Relaxed surfaces of SrTe (Fm-3m)

Miller indices refer to the conventional cell with roughly a = 6.7 Å. A slab's termination, or an adsorbate's site, needn't be the most stable one. Unless it was free, the lattice is the bulk crystal's, which may come from another functional.

A (100) slab (5 Sr and 5 Te atoms), relaxed in r2SCAN+rVV10:
10
Lattice="4.7137 0 0 0 4.7137 0 0 0 28.7322" pbc="T T F"
Te 2.357 2.357 7.642
Sr 0 0 7.786
Te 0 0 11.05
Sr 2.357 2.357 11.007
Sr 0 0 14.366
Te 2.357 2.357 14.366
Te 0 0 17.682
Sr 2.357 2.357 17.725
Sr 0 0 20.946
Te 2.357 2.357 21.091
